Relaxed point defects in WP8O12 (R-3m)

Each is one defect in a periodic cell, named by the atoms that it adds and removes. Nearby atoms may have rearranged, and its site needn't be the most stable one. Unless it was free, the lattice is the bulk crystal's, which may come from another functional.

One W vacancy (O48P32W3, charge -2), relaxed in r2SCAN+rVV10:
83
Lattice="-6.2001 -3.5796 8.4919 0 7.1593 8.4919 -6.2001 3.5796 -8.4919" pbc="T T T"
O -7.453 2.857 -5.398
O -4.916 2.858 -5.373
O -6.184 5.057 -5.371
P -6.172 3.597 -4.647
P -10.817 0.907 -1.624
P -4.504 0.823 -1.457
P -7.784 0.911 -1.487
O -8.058 2.507 -1.454
P -9.306 3.539 -1.486
P -2.816 3.533 -1.484
P -7.743 6.432 -1.458
P -4.543 6.558 -1.474
O -3.96 2.292 -1.335
O -6.196 6.197 -1.331
O -9.342 -0.346 1.389
P -6.199 1.836 1.444
O -11.162 2.823 1.399
O -7.457 2.854 1.407
O -4.961 2.856 1.428
P -7.71 4.451 1.445
P -4.669 4.463 1.439
O -6.207 5.014 1.427
O -3.154 -0.364 1.534
O -1.278 2.852 1.52
O -8.091 8.195 1.527
O -4.365 8.197 1.536
O -7.546 -0.685 3.048
O -6.212 1.484 3.039
O -10.568 4.558 3.049
O -8.021 4.616 3.04
O -4.394 4.622 3.049
O -5.013 -0.765 3.074
O -1.835 4.624 3.093
O -9.36 6.784 3.072
O -3.098 6.829 3.098
P -6.275 0.024 3.796
P -9.314 5.298 3.796
P -3.12 5.351 3.801
P -9.399 1.748 4.707
P -3.058 1.807 4.703
P -6.161 7.184 4.702
O -9.409 0.301 5.416
O -3.084 0.322 5.417
O -10.645 2.477 5.422
O -8.077 2.496 5.441
O -4.342 2.536 5.426
O -1.782 2.497 5.44
O -6.175 5.707 5.426
O -7.457 7.909 5.416
O -4.924 7.94 5.44
O -7.649 -0.623 6.93
O -1.7 4.459 6.908
O -3.18 7.059 6.917
O -4.353 -1.072 6.992
O -6.196 2.148 7.003
P -7.725 2.698 7.006
P -4.693 2.705 7.016
O -7.436 4.297 7.006
O -4.949 4.301 7.037
O -10.546 4.447 6.955
P -6.203 5.321 7.016
O -9.298 7.502 6.99
P -0.474 5.575 7.085
P -1.597 7.552 7.084
W -9.279 1.802 8.541
W -3.117 1.785 8.491
W -6.212 7.145 8.491
P -4.698 0.843 9.941
P -7.822 6.25 9.939
P -6.249 -1.753 9.988
P -7.752 0.888 9.969
O -6.2 1.412 9.962
P -9.301 3.578 9.976
P -3.145 3.583 9.984
O -4.385 4.627 9.963
O -8.075 4.664 9.965
P -10.847 6.192 9.987
P -4.673 6.221 9.986
P -1.638 6.218 10.012
P -6.247 3.547 13.14
O -4.895 4.324 13.771
O -6.216 2.156 13.967
O -7.431 4.278 13.965

One W vacancy (O48P32W3, charge -6), loosely relaxed in r2SCAN+rVV10:
83
Lattice="-6.2001 -3.5796 8.4919 0 7.1593 8.4919 -6.2001 3.5796 -8.4919" pbc="T T T"
O -7.464 2.846 -5.384
O -4.933 2.854 -5.373
O -6.202 5.041 -5.381
P -6.203 3.581 -4.648
P -7.942 0.726 -1.484
P -4.482 0.742 -1.512
P -9.537 3.497 -1.492
P -2.888 3.507 -1.515
P -7.799 6.493 -1.502
P -4.611 6.511 -1.494
O -3.963 2.287 -1.372
O -6.203 6.167 -1.361
P -11.311 0.636 -1.272
P -1.105 0.651 -1.287
O -8.479 2.263 -1.342
P -6.215 9.48 -1.272
W -6.199 -0.013 0.043
W -9.309 5.372 0.041
W -3.093 5.376 0.039
P -6.197 1.812 1.446
O -7.442 2.859 1.449
O -4.953 2.86 1.443
P -7.73 4.459 1.447
P -4.674 4.461 1.446
O -6.201 5.017 1.447
O -9.288 -0.345 1.521
O -3.081 -0.343 1.473
O -1.246 2.849 1.474
O -11.147 2.854 1.501
O -8.035 8.227 1.491
O -4.342 8.232 1.504
O -7.449 -0.743 3.08
O -4.901 -0.725 3.067
O -6.193 1.48 3.056
O -10.575 4.642 3.073
O -8.022 4.628 3.057
O -4.384 4.628 3.056
O -1.834 4.614 3.069
O -9.294 6.841 3.071
O -3.098 6.829 3.078
P -6.177 0 3.803
P -9.301 5.373 3.803
P -3.099 5.358 3.805
P -9.419 1.747 4.673
P -2.989 1.708 4.678
P -6.229 7.292 4.679
O -9.464 0.306 5.368
O -2.965 0.27 5.383
O -1.732 2.415 5.373
O -10.665 2.464 5.374
O -8.094 2.484 5.428
O -4.303 2.469 5.424
O -6.21 5.773 5.423
O -7.468 8.019 5.386
O -4.994 8.042 5.368
O -7.686 -0.544 6.862
O -4.746 -0.542 6.9
O -10.538 4.388 6.928
O -1.89 4.365 6.886
O -9.048 6.898 6.928
O -3.369 6.926 6.859
O -6.199 2.149 6.985
P -7.721 2.7 6.992
P -4.676 2.697 6.986
O -7.436 4.294 6.987
O -4.964 4.291 6.96
P -6.198 5.338 6.987
P -7.741 0.884 9.942
P -4.662 0.889 9.948
O -6.202 1.423 9.947
P -3.092 3.593 9.944
O -4.323 4.663 9.939
P -4.626 6.266 9.939
P -6.196 -1.755 9.968
P -9.292 3.59 9.953
O -8.055 4.652 9.957
P -10.804 6.247 9.981
P -1.568 6.243 9.964
P -7.748 6.254 9.956
P -6.194 3.579 13.219
O -6.205 2.16 14
O -7.425 4.302 13.984
O -4.962 4.288 14.001

One W vacancy (O48P32W3, charge -5, atomic moments summing to 0.6 μB), loosely relaxed in r2SCAN+rVV10:
83
Lattice="-6.2001 -3.5796 8.4919 0 7.1593 8.4919 -6.2001 3.5796 -8.4919" pbc="T T T"
O -4.923 2.856 -5.371
O -6.187 5.05 -5.369
O -7.461 2.853 -5.339
P -6.18 3.591 -4.631
P -7.95 0.736 -1.461
P -4.501 0.83 -1.49
P -9.535 3.488 -1.467
P -2.895 3.519 -1.504
P -7.74 6.446 -1.487
P -4.592 6.503 -1.49
O -4.093 2.386 -1.389
O -6.18 6.058 -1.373
O -8.437 2.289 -1.328
W -6.179 -0.013 0.036
W -9.294 5.389 0.032
P -6.185 1.826 1.445
O -7.429 2.869 1.444
O -4.94 2.867 1.431
P -7.711 4.469 1.446
P -4.661 4.468 1.434
O -6.186 5.025 1.432
O -9.269 -0.336 1.525
O -3.067 -0.322 1.489
O -11.121 2.873 1.52
O -1.232 2.86 1.481
O -8.014 8.239 1.496
O -4.33 8.231 1.498
O -4.383 4.626 3.047
O -7.432 -0.735 3.082
O -4.891 -0.711 3.074
O -6.181 1.49 3.051
O -8 4.64 3.052
O -1.835 4.613 3.065
O -10.554 4.664 3.08
O -3.105 6.831 3.071
O -9.267 6.856 3.075
P -6.166 0.016 3.807
P -9.273 5.387 3.805
P -3.102 5.358 3.787
P -3.006 1.722 4.705
P -9.369 1.77 4.684
P -6.223 7.267 4.705
O -9.395 0.323 5.371
O -2.975 0.287 5.409
O -10.623 2.483 5.38
O -8.052 2.514 5.434
O -4.314 2.485 5.434
O -1.75 2.462 5.397
O -6.208 5.754 5.434
O -7.45 8.008 5.412
O -4.953 7.988 5.394
O -7.76 -0.704 6.926
O -4.728 -0.61 6.934
O -1.687 4.384 6.939
O -3.238 7.133 6.943
O -6.186 2.157 7.009
P -7.708 2.709 7.005
P -4.666 2.706 7.004
O -7.423 4.302 7.017
O -4.944 4.304 6.977
O -10.651 4.399 6.954
P -6.189 5.343 7.005
O -9.1 6.953 6.954
P -0.277 5.789 7.066
P -1.322 7.615 7.055
W -9.269 1.806 8.523
P -7.729 0.894 9.941
P -9.279 3.592 9.949
P -4.612 6.274 9.949
P -6.177 -1.731 9.988
P -4.653 0.906 9.963
O -6.19 1.435 9.959
P -3.075 3.605 9.951
O -8.042 4.655 9.965
O -4.303 4.675 9.952
P -10.782 6.244 9.989
P -7.739 6.252 9.967
P -1.558 6.257 10.014
P -6.283 3.518 13.108
O -6.311 2.078 13.862
O -7.546 4.223 13.851
O -5.055 4.234 13.918
P -5.22 4.149 15.607

One P vacancy (O48P31W4, charge +1), loosely relaxed in r2SCAN+rVV10:
83
Lattice="-6.2001 -3.5796 8.4919 0 7.1593 8.4919 -6.2001 3.5796 -8.4919" pbc="T T T"
O -6.197 4.936 -6.553
O -7.47 3.006 -5.463
O -4.937 3 -5.462
P -6.201 4.157 -5.23
P -9.128 3.446 -1.613
P -3.274 3.448 -1.614
P -7.779 0.792 -1.453
P -4.625 0.796 -1.458
O -7.92 2.424 -1.475
O -4.485 2.427 -1.48
P -10.828 0.945 -1.423
P -1.576 0.941 -1.424
P -7.692 6.423 -1.383
P -4.708 6.422 -1.38
O -6.201 5.798 -1.349
P -6.202 9.092 -1.333
W -9.301 5.269 0.047
W -3.105 5.268 0.048
O -10.7 3.587 0.877
O -1.699 3.586 0.875
O -9.264 -0.42 1.431
O -3.14 -0.42 1.429
P -6.202 1.693 1.481
O -7.445 2.745 1.46
O -4.956 2.742 1.456
P -7.702 4.324 1.52
P -4.699 4.321 1.52
O -6.2 4.911 1.499
O -7.974 8.232 1.487
O -4.426 8.23 1.49
O -4.925 -0.852 3.078
O -7.478 -0.849 3.077
O -6.199 1.355 3.068
O -8.036 4.486 3.109
O -4.365 4.482 3.11
O -9.113 6.796 3.09
O -3.29 6.794 3.091
O -10.578 4.751 3.216
O -1.823 4.751 3.213
P -6.201 -0.118 3.813
P -9.175 5.368 3.887
P -3.227 5.365 3.886
P -2.978 1.848 4.713
P -9.424 1.851 4.711
P -6.203 7.032 4.717
O -2.788 0.348 5.359
O -9.613 0.352 5.358
O -7.481 7.746 5.449
O -4.925 7.747 5.445
O -8.053 2.368 5.461
O -4.348 2.366 5.463
O -10.578 2.68 5.544
O -1.822 2.676 5.541
O -6.201 5.544 5.454
O -8.186 -1.023 6.865
O -4.217 -1.021 6.859
P -7.713 2.562 7.043
P -4.688 2.563 7.044
P -6.203 5.185 7.036
O -6.201 1.986 7.067
O -7.45 4.149 7.07
O -4.956 4.149 7.069
O -9.308 7.493 7.092
O -3.096 7.492 7.087
O -1.261 4.386 7.24
O -11.143 4.385 7.254
W -6.205 -3.498 8.526
W -6.194 7.016 8.504
P -9.428 3.607 10.009
P -2.972 3.607 10.007
O -8.121 4.533 9.989
O -4.278 4.533 9.986
P -7.786 6.135 9.98
P -4.617 6.133 9.981
P -10.803 6.271 10.002
P -1.6 6.276 10
P -7.694 1.276 10.153
P -4.708 1.275 10.157
O -6.201 1.808 10.195
P -6.199 3.531 13.266
O -6.195 2.066 14.022
O -7.473 4.288 13.964
O -4.926 4.288 13.966

One P vacancy (O48P31W4, charge +3), loosely relaxed in r2SCAN+rVV10:
83
Lattice="-6.2001 -3.5796 8.4919 0 7.1593 8.4919 -6.2001 3.5796 -8.4919" pbc="T T T"
O -7.403 2.797 -5.526
O -4.926 3.106 -5.491
P -6.295 4.019 -5.238
P -10.697 0.918 -1.613
P -9.109 3.434 -1.61
P -3.315 3.498 -1.608
P -7.691 0.785 -1.483
P -4.615 0.806 -1.451
O -7.918 2.406 -1.485
O -4.486 2.438 -1.479
P -1.607 1.058 -1.394
P -7.741 6.385 -1.357
P -4.734 6.395 -1.353
O -6.24 5.808 -1.309
P -6.247 8.982 -1.298
W -9.322 5.225 0.055
W -3.132 5.297 0.059
O -10.763 3.578 0.935
O -1.697 3.643 0.882
O -3.095 -0.447 1.393
O -7.962 8.168 1.352
O -9.202 -0.36 1.451
P -6.174 1.694 1.493
O -7.44 2.715 1.468
O -4.943 2.751 1.465
P -7.711 4.288 1.534
P -4.713 4.332 1.539
O -6.222 4.902 1.51
O -4.412 8.312 1.479
O -0.282 1.146 1.839
O -7.422 -0.866 3.088
O -4.871 -0.851 3.069
O -6.164 1.349 3.079
O -8.058 4.452 3.117
O -4.375 4.499 3.125
O -9.042 6.799 3.059
O -3.327 6.832 3.087
O -10.594 4.82 3.237
O -1.834 4.803 3.23
P -6.151 -0.113 3.821
P -9.15 5.382 3.89
P -3.255 5.401 3.895
P -3.012 1.845 4.719
P -9.454 1.894 4.721
P -6.131 7.011 4.706
O -2.811 0.321 5.365
O -9.649 0.386 5.366
O -7.405 7.761 5.429
O -4.371 2.342 5.466
O -8.094 2.407 5.467
O -6.163 5.538 5.454
O -4.859 7.735 5.455
O -10.633 2.704 5.571
O -1.848 2.666 5.57
O -4.221 -1.082 6.883
O -8.192 -0.957 6.872
P -7.735 2.59 7.048
P -6.179 5.178 7.036
O -9.253 7.451 7.016
O -6.236 1.979 7.058
P -4.724 2.535 7.05
O -4.95 4.124 7.086
O -7.447 4.171 7.073
O -3.061 7.54 7.135
O -11.197 4.38 7.322
O -1.303 4.393 7.266
W -6.173 7.021 8.507
W -6.152 -3.366 8.566
P -1.614 6.173 9.925
P -9.437 3.639 10.013
P -2.986 3.551 9.981
O -4.26 4.516 9.986
O -8.121 4.55 9.993
P -7.732 6.131 9.995
P -4.6 6.112 9.978
P -10.719 6.343 9.975
P -7.706 1.331 10.171
P -4.737 1.296 10.18
O -6.213 1.87 10.208
P -6.269 3.531 13.252
O -4.875 4.217 13.854
O -7.438 4.341 14.013
O -6.185 2.123 14.119

One P vacancy (O48P31W4, charge -1), loosely relaxed in r2SCAN+rVV10:
83
Lattice="-6.2001 -3.5796 8.4919 0 7.1593 8.4919 -6.2001 3.5796 -8.4919" pbc="T T T"
O -5.783 4.512 -6.362
O -5.09 2.445 -5.391
O -7.559 3.034 -5.347
P -6.08 3.767 -5.031
P -3.228 3.555 -1.609
P -4.759 0.933 -1.464
P -1.747 0.927 -1.528
O -4.478 2.523 -1.546
P -7.913 0.988 -1.398
O -8.071 2.588 -1.403
P -9.252 3.702 -1.43
P -7.664 6.429 -1.388
O -6.13 5.899 -1.34
P -4.605 6.4 -1.312
P -6.124 9.035 -1.274
P -10.92 1.209 -1.221
W -6.323 0.035 0.036
W -0.142 0.278 0.226
O -1.286 2.37 0.816
O -10.383 2.755 1.405
O -4.972 2.819 1.403
P -4.633 4.405 1.444
O -9.417 -0.512 1.475
O -3.264 -0.235 1.549
P -6.279 1.877 1.477
O -7.449 2.961 1.452
P -7.672 4.564 1.499
O -6.119 5.047 1.534
O -8.146 8.387 1.537
O -4.256 7.966 1.58
O -1.717 4.075 2.769
O -4.234 4.523 3.012
O -10.621 4.7 3.024
O -2.704 6.527 3.012
O -7.596 -0.692 3.094
O -5.07 -0.714 3.111
O -6.288 1.521 3.074
O -8.043 4.733 3.067
O -9.37 6.92 3.09
P -2.76 4.962 3.62
P -6.321 0.064 3.826
P -9.402 5.399 3.773
P -2.971 1.927 4.748
P -9.408 2.003 4.714
P -6.381 7.151 4.739
O -9.531 0.462 5.34
O -8.008 2.524 5.414
O -4.27 2.654 5.449
O -3.005 0.454 5.465
O -1.7 2.661 5.494
O -6.368 5.686 5.47
O -5.062 7.843 5.451
O -7.635 7.906 5.502
O -10.538 2.844 5.562
O -8.204 -1.114 6.663
O -4.367 -0.821 7.05
O -6.126 2.179 6.963
P -7.661 2.647 7.005
P -4.623 2.805 7.038
O -7.484 4.26 7.121
O -4.985 4.393 7.052
O -1.179 4.482 7.139
P -6.29 5.337 7.062
O -3.235 7.515 7.111
O -9.447 7.673 7.21
O -11.089 4.467 7.424
W -9.239 1.694 8.425
W -3.017 1.95 8.487
P -7.578 0.284 9.607
O -6.099 0.912 9.677
P -4.499 0.617 9.878
P -9.103 3.434 9.978
P -3.156 3.709 10.007
O -7.982 4.603 9.987
O -4.433 4.714 9.973
P -7.853 6.213 9.996
P -4.75 6.287 10.007
P -10.839 5.939 10.058
P -1.758 6.393 10.086
P -6.11 3.602 13.338
O -7.587 4.013 13.979
O -5.941 2.185 14.131
O -5.098 4.552 14.155

One P vacancy (O48P31W4, charge -3), loosely relaxed in r2SCAN+rVV10:
83
Lattice="-6.2001 -3.5796 8.4919 0 7.1593 8.4919 -6.2001 3.5796 -8.4919" pbc="T T T"
W -6.204 3.58 -8.401
O -7.727 2.693 -5.279
O -4.676 2.703 -5.281
O -6.205 5.339 -5.28
P -7.806 0.91 -1.466
P -4.595 0.91 -1.467
P -9.313 3.522 -1.466
P -3.088 3.523 -1.468
P -7.709 6.303 -1.466
P -4.692 6.303 -1.466
P -10.863 0.887 -1.363
P -1.538 0.887 -1.363
O -8.052 2.509 -1.422
O -4.352 2.51 -1.424
O -6.201 5.716 -1.423
P -6.201 8.963 -1.363
O -9.255 -0.359 1.337
O -3.145 -0.357 1.34
O -11.138 2.902 1.341
O -1.262 2.904 1.338
O -8.082 8.193 1.336
O -4.317 8.194 1.342
P -6.201 1.824 1.431
O -7.446 2.861 1.419
O -4.955 2.86 1.417
P -7.723 4.457 1.43
P -4.682 4.458 1.431
O -6.202 5.019 1.417
O -7.47 -0.739 3.035
O -4.933 -0.74 3.035
O -6.201 1.469 3.023
O -10.576 4.641 3.036
O -8.029 4.634 3.022
O -4.376 4.634 3.023
O -1.828 4.638 3.036
O -9.306 6.837 3.035
O -3.096 6.835 3.035
P -6.201 -0.015 3.757
P -9.313 5.377 3.757
P -3.09 5.375 3.757
P -9.375 1.746 4.677
P -3.026 1.746 4.678
P -6.2 7.245 4.677
O -9.307 0.302 5.434
O -3.093 0.302 5.435
O -10.592 2.525 5.436
O -8.059 2.507 5.391
O -4.344 2.505 5.39
O -1.81 2.527 5.436
O -6.2 5.724 5.391
O -7.484 7.907 5.436
O -4.915 7.908 5.434
O -6.203 2.138 6.973
P -7.725 2.701 6.968
P -4.68 2.7 6.967
O -7.45 4.301 6.973
O -4.955 4.298 6.971
P -6.201 5.338 6.967
O -8.056 -1.075 7.056
O -4.347 -1.075 7.055
O -11.159 4.3 7.056
O -1.244 4.3 7.055
O -9.304 7.511 7.055
O -3.098 7.511 7.055
W -9.292 1.785 8.465
W -3.114 1.795 8.462
W -6.199 7.151 8.464
P -7.704 0.87 9.922
P -4.697 0.869 9.922
O -6.2 1.484 9.931
P -9.299 3.631 9.921
P -3.101 3.632 9.921
O -8.015 4.626 9.932
O -4.383 4.628 9.931
P -7.795 6.235 9.921
P -4.605 6.236 9.921
P -6.203 -1.735 10.234
P -10.803 6.236 10.233
P -1.597 6.235 10.235
P -6.2 3.579 13.275
O -6.201 2.116 13.995
O -7.468 4.311 13.995
O -4.933 4.311 13.995

One P vacancy (O48P31W4, charge -5), loosely relaxed in r2SCAN+rVV10:
83
Lattice="-6.2001 -3.5796 8.4919 0 7.1593 8.4919 -6.2001 3.5796 -8.4919" pbc="T T T"
W -6.197 3.583 -8.38
O -7.776 2.675 -5.281
O -4.908 2.671 -5.333
O -6.339 5.156 -5.333
P -4.837 4.367 -4.658
P -3.019 3.502 -1.705
P -4.678 6.375 -1.705
P -4.598 0.932 -1.454
P -7.694 6.293 -1.453
P -7.799 0.907 -1.438
O -8.06 2.507 -1.434
O -4.347 2.485 -1.41
P -9.315 3.533 -1.439
O -6.223 5.735 -1.408
P -10.86 0.891 -1.338
P -1.573 0.882 -1.323
P -6.223 8.937 -1.323
W -6.208 0.004 0.001
W -9.301 5.362 0.002
O -3.139 -0.356 1.315
P -4.639 4.482 1.337
O -8.078 8.2 1.321
O -9.253 -0.379 1.448
P -6.192 1.837 1.446
O -11.157 2.916 1.444
O -7.449 2.86 1.432
O -4.957 2.861 1.407
O -1.241 2.906 1.418
P -7.706 4.459 1.446
O -6.202 5.018 1.408
O -4.304 8.215 1.415
O -7.422 -0.783 3.046
O -4.905 -0.707 3.05
O -6.192 1.473 3.035
O -8.023 4.643 3.035
O -4.372 4.636 2.966
O -10.591 4.702 3.045
O -1.837 4.651 2.991
O -3.095 6.826 2.991
O -9.27 6.845 3.051
P -3.106 5.368 3.704
P -6.208 0.012 3.784
P -9.297 5.357 3.784
P -3.085 1.765 4.71
P -6.216 7.186 4.711
O -9.015 -0.026 5.322
O -7.737 2.696 5.265
O -10.732 2.945 5.323
O -4.366 2.519 5.434
O -1.841 2.516 5.438
O -6.204 5.699 5.434
O -4.942 7.887 5.438
O -3.137 0.304 5.463
O -7.507 7.872 5.464
P -7.692 2.72 6.737
P -4.684 2.711 7.032
O -4.917 4.322 7.014
O -1.29 4.314 7.034
P -6.196 5.329 7.032
O -3.11 7.467 7.032
O -4.351 -1.074 7.114
O -6.149 2.151 7.149
O -9.307 7.51 7.115
O -7.413 4.34 7.151
O -8.046 -1.15 7.301
O -11.22 4.347 7.3
W -9.297 1.793 8.386
P -7.751 0.901 9.85
P -9.297 3.579 9.849
P -4.716 0.909 9.945
O -6.211 1.496 9.928
P -3.095 3.628 9.947
O -8.011 4.615 9.929
P -7.771 6.203 9.946
P -4.607 6.248 9.945
O -4.373 4.636 9.969
P -6.197 -1.726 10.118
P -10.794 6.24 10.118
P -1.608 6.233 10.228
P -6.2 3.581 13.314
O -6.182 2.123 14.033
O -7.452 4.326 14.033
O -4.917 4.32 14.023

One P vacancy (O48P31W4, charge +2, atomic moments summing to 0.8 μB), loosely relaxed in r2SCAN+rVV10:
83
Lattice="-6.2001 -3.5796 8.4919 0 7.1593 8.4919 -6.2001 3.5796 -8.4919" pbc="T T T"
O -6.223 4.852 -6.625
O -7.459 2.984 -5.5
O -4.942 3 -5.497
P -6.207 4.116 -5.259
P -9.091 3.468 -1.615
P -3.311 3.469 -1.614
P -7.741 0.802 -1.462
P -4.65 0.8 -1.456
P -10.761 0.986 -1.462
O -7.9 2.432 -1.481
O -4.503 2.431 -1.481
P -1.63 0.991 -1.433
P -7.7 6.396 -1.366
P -4.705 6.393 -1.367
O -6.204 5.788 -1.338
P -6.204 9.02 -1.304
W -9.298 5.261 0.054
W -3.106 5.265 0.05
O -10.715 3.597 0.889
O -1.689 3.601 0.885
O -9.245 -0.413 1.426
O -3.155 -0.417 1.425
O -7.983 8.235 1.445
P -6.198 1.688 1.493
O -7.446 2.732 1.467
O -4.952 2.734 1.465
P -7.7 4.31 1.528
P -4.701 4.313 1.528
O -6.201 4.903 1.506
O -4.419 8.242 1.456
O -7.475 -0.863 3.086
O -4.926 -0.867 3.084
O -6.197 1.346 3.079
O -8.042 4.477 3.115
O -4.362 4.477 3.115
O -9.083 6.801 3.079
O -3.318 6.801 3.081
O -10.582 4.778 3.225
O -1.821 4.777 3.223
P -6.2 -0.123 3.822
P -9.163 5.376 3.89
P -3.239 5.376 3.89
P -9.432 1.864 4.711
P -2.973 1.866 4.712
P -6.193 7.021 4.711
O -9.641 0.359 5.359
O -2.76 0.36 5.36
O -4.917 7.743 5.447
O -7.468 7.751 5.442
O -8.062 2.364 5.46
O -4.343 2.36 5.463
O -6.198 5.54 5.452
O -10.587 2.691 5.556
O -1.82 2.695 5.557
O -4.196 -1.01 6.85
O -8.207 -1.004 6.862
P -7.713 2.56 7.042
P -4.694 2.556 7.044
P -6.2 5.178 7.034
O -6.204 1.978 7.059
O -7.451 4.146 7.068
O -4.954 4.142 7.07
O -9.287 7.509 7.089
O -3.107 7.509 7.103
O -11.157 4.369 7.286
O -1.251 4.374 7.283
W -6.196 -3.436 8.517
W -6.207 7.017 8.506
P -9.429 3.6 10
P -2.976 3.596 9.998
O -8.123 4.525 9.992
O -4.279 4.524 9.989
P -7.77 6.12 9.989
P -4.632 6.118 9.989
P -10.768 6.276 9.968
P -1.635 6.268 9.965
P -7.69 1.292 10.165
P -4.714 1.29 10.166
O -6.201 1.837 10.201
P -6.209 3.531 13.273
O -7.474 4.283 13.983
O -4.919 4.269 13.967
O -6.194 2.092 14.081

One P vacancy (O48P31W4, charge +4, atomic moments summing to 0.8 μB), loosely relaxed in r2SCAN+rVV10:
83
Lattice="-6.2001 -3.5796 8.4919 0 7.1593 8.4919 -6.2001 3.5796 -8.4919" pbc="T T T"
O -6.417 4.728 -6.673
O -7.402 2.84 -5.521
O -4.926 3.104 -5.491
P -6.276 4.015 -5.205
P -10.692 0.937 -1.605
P -9.102 3.434 -1.606
P -3.335 3.513 -1.61
P -7.696 0.769 -1.47
P -4.639 0.809 -1.464
P -1.641 1.083 -1.489
O -7.93 2.388 -1.476
O -4.485 2.437 -1.482
P -7.749 6.375 -1.354
O -6.232 5.846 -1.291
P -4.724 6.418 -1.341
P -6.271 8.955 -1.327
W -9.324 5.227 0.05
W -3.126 5.301 0.057
O -10.762 3.582 0.94
O -1.699 3.638 0.891
O -3.081 -0.449 1.374
O -7.933 8.165 1.369
O -9.197 -0.363 1.46
P -6.171 1.688 1.492
O -7.439 2.702 1.469
O -4.94 2.743 1.457
P -7.71 4.274 1.539
P -4.718 4.324 1.541
O -6.224 4.894 1.52
O -4.416 8.312 1.466
O -7.409 -0.875 3.093
O -4.853 -0.854 3.065
O -6.154 1.346 3.081
O -8.069 4.437 3.12
O -4.369 4.487 3.124
O -9.028 6.792 3.061
O -3.347 6.829 3.087
O -10.603 4.835 3.24
O -1.829 4.818 3.231
P -6.134 -0.111 3.82
P -9.148 5.373 3.896
P -3.261 5.394 3.899
P -3.011 1.839 4.718
P -9.453 1.917 4.722
P -6.158 6.998 4.706
O -2.802 0.314 5.371
O -9.669 0.402 5.37
O -7.437 7.738 5.441
O -4.888 7.745 5.447
O -4.365 2.334 5.464
O -8.091 2.405 5.466
O -6.165 5.529 5.451
O -10.626 2.735 5.586
O -1.838 2.654 5.574
O -4.233 -1.076 6.884
O -8.188 -0.945 6.852
P -4.724 2.532 7.047
P -7.727 2.588 7.048
P -6.176 5.171 7.035
O -6.234 1.971 7.055
O -4.946 4.121 7.081
O -7.444 4.167 7.078
O -9.276 7.44 7.054
O -3.06 7.546 7.1
O -11.202 4.425 7.326
O -1.326 4.403 7.267
W -6.169 7.006 8.508
W -6.171 -3.299 8.608
P -1.617 6.159 9.939
P -2.973 3.539 9.986
P -9.432 3.624 10.017
O -8.126 4.545 10.007
O -4.236 4.515 9.983
P -7.715 6.12 10.005
P -4.596 6.105 9.976
P -10.694 6.326 9.989
P -7.702 1.33 10.173
P -4.741 1.301 10.183
O -6.214 1.879 10.2
P -6.241 3.524 13.215
O -4.882 4.21 13.87
O -7.432 4.338 13.968
O -6.238 2.124 14.108

One P vacancy (O48P31W4, charge -2, atomic moments summing to 0.8 μB), loosely relaxed in r2SCAN+rVV10:
83
Lattice="-6.2001 -3.5796 8.4919 0 7.1593 8.4919 -6.2001 3.5796 -8.4919" pbc="T T T"
W -6.205 3.578 -8.393
O -7.722 2.703 -5.288
O -4.688 2.692 -5.3
O -6.219 5.336 -5.295
P -7.771 0.926 -1.476
P -4.614 0.92 -1.463
P -9.285 3.544 -1.473
P -3.112 3.543 -1.469
P -7.712 6.28 -1.464
P -4.687 6.267 -1.473
P -10.8 0.921 -1.396
P -1.587 0.929 -1.353
O -8.037 2.519 -1.44
O -4.361 2.516 -1.435
O -6.203 5.703 -1.435
P -6.187 8.896 -1.362
O -9.266 -0.365 1.318
O -3.149 -0.368 1.334
O -11.151 2.896 1.321
O -1.262 2.908 1.325
O -8.092 8.198 1.332
O -4.314 8.193 1.323
P -6.199 1.826 1.436
O -7.445 2.86 1.417
O -4.953 2.861 1.418
P -7.718 4.455 1.435
P -4.679 4.457 1.434
O -6.199 5.018 1.417
O -7.484 -0.731 3.03
O -4.938 -0.743 3.035
O -6.201 1.472 3.027
O -10.575 4.626 3.03
O -8.025 4.633 3.026
O -4.376 4.633 3.026
O -1.826 4.638 3.033
O -9.31 6.834 3.034
O -3.099 6.84 3.032
P -6.21 -0.01 3.753
P -9.312 5.367 3.752
P -3.092 5.376 3.753
P -9.363 1.75 4.674
P -3.035 1.764 4.68
P -6.186 7.229 4.679
O -9.305 0.302 5.433
O -3.09 0.311 5.432
O -10.591 2.522 5.43
O -8.056 2.508 5.394
O -4.348 2.511 5.398
O -1.813 2.546 5.44
O -6.198 5.718 5.397
O -7.472 7.909 5.43
O -4.899 7.895 5.439
O -6.202 2.137 6.986
P -7.723 2.7 6.971
P -4.681 2.7 6.975
O -7.45 4.299 6.985
O -4.956 4.297 6.992
P -6.202 5.335 6.975
O -8.067 -1.06 7.067
O -4.331 -1.07 7.056
O -11.152 4.278 7.061
O -1.236 4.293 7.081
O -9.289 7.522 7.051
O -3.1 7.521 7.083
W -9.298 1.795 8.462
W -3.101 1.789 8.466
W -6.207 7.16 8.465
P -7.707 0.878 9.92
P -4.698 0.868 9.918
O -6.2 1.481 9.936
P -9.295 3.627 9.92
P -3.112 3.627 9.924
O -8.018 4.629 9.936
O -4.389 4.625 9.939
P -7.798 6.236 9.918
P -4.618 6.23 9.924
P -6.214 -1.713 10.222
P -10.792 6.218 10.217
P -1.626 6.222 10.231
P -6.215 3.574 13.281
O -6.189 2.126 14.025
O -7.454 4.313 14.03
O -4.944 4.301 14.006
